Relaxed structures: Im-3m Li(111) on R-3m PtCoO2(0001)

1 cell of Li(111) on 3 of PtCoO2(0001), with [1-10] along [10-10]; the film is strained by −0.7% and −0.7% in the plane and +0.5% along its normal. The learned potential PET-MAD placed the film on the substrate, for up to three pairs of terminations. DFT then relaxed up to 6 Å on each side of the interface, with the rest of the substrate held and the rest of the film rigid, and the same atoms of each slab alone.

The interface (Co6Li12O12Pt6), relaxed in r2SCAN+rVV10:
36
Lattice="0 4.8763 0 -4.223 -2.4382 0 0 0 34.56" pbc="T T F"
Pt -4.219 -2.414 6.573
Pt -2.811 0.025 6.573
Pt -1.404 2.463 6.573
O -4.221 -2.435 8.68
O -2.813 0.003 8.68
O -1.406 2.441 8.68
Co -2.814 -1.623 9.615
Co -4.222 0.815 9.615
Co -1.406 0.815 9.615
O -4.221 -0.811 10.577
O -1.406 -0.811 10.577
O -2.814 1.627 10.577
Pt -1.407 -0.809 12.563
Pt -2.815 1.629 12.563
Pt 0 1.629 12.562
O -4.223 -0.81 14.563
O -1.407 -0.81 14.564
O -2.815 1.628 14.565
Co -4.222 -2.434 15.515
Co -2.815 0 15.515
Co -1.404 2.44 15.515
O -2.817 -1.616 16.598
O -1.397 0.813 16.599
O -0.002 3.247 16.599
Li -2.812 1.628 17.564
Li -1.406 4.064 17.671
Li -4.22 -0.811 17.758
Li -2.819 1.607 20.282
Li -1.41 4.047 20.785
Li -0.001 1.611 21.735
Li -2.813 1.616 23.076
Li -1.4 4.054 23.953
Li -4.214 -0.822 25.087
Li -2.809 1.613 26.11
Li -1.399 4.057 26.775
Li -4.213 -0.821 28.137

The strained slab of Im-3m Li(111) alone (Li12), relaxed in r2SCAN+rVV10:
12
Lattice="0 4.8763 0 -4.223 -2.4382 0 0 0 25.6" pbc="T T F"
Li -2.841 1.61 7.101
Li -1.43 -0.825 8.359
Li -0.022 1.61 9.07
Li -2.834 1.607 10.19
Li -1.418 4.049 11.275
Li -0.005 1.611 12.201
Li -2.815 1.612 13.316
Li -1.401 4.049 14.192
Li -4.215 -0.826 15.326
Li -2.81 1.609 16.35
Li -1.4 4.052 17.015
Li -4.214 -0.826 18.376

The interface (Co6Li12O12Pt6), relaxed in r2SCAN+rVV10:
36
Lattice="0 4.8763 0 -4.223 -2.4382 0 0 0 35.84" pbc="T T F"
O -4.221 0.813 7.017
O -1.405 0.813 7.017
O -2.813 3.251 7.017
Co -4.221 -0.813 7.887
Co -2.814 1.625 7.887
Co -1.406 4.063 7.887
O -2.814 -0.002 8.884
O -4.221 2.436 8.884
O -1.406 2.436 8.884
Pt -2.816 -0.001 10.854
Pt -1.408 2.437 10.854
Pt 0 4.875 10.854
O -2.814 -0.003 12.853
O -4.222 2.436 12.853
O -1.406 2.436 12.853
Co -4.222 0.809 13.83
Co -1.405 0.811 13.83
Co -2.816 3.249 13.83
O -4.222 -0.815 14.785
O -2.814 1.623 14.772
O -1.407 4.062 14.764
Pt -2.796 1.607 17.02
Pt -1.386 4.052 17.015
Pt -4.202 -0.825 17.075
Li -2.715 0.013 18.931
Li -4.22 2.341 18.926
Li -1.459 2.485 18.922
Li -0.006 1.621 21.145
Li -2.818 1.627 21.812
Li -1.413 -0.815 22.703
Li -0.007 1.622 23.987
Li -2.817 1.621 24.863
Li -1.408 4.06 25.998
Li -0.003 1.619 27.021
Li -2.815 1.624 27.686
Li -1.406 4.061 29.047
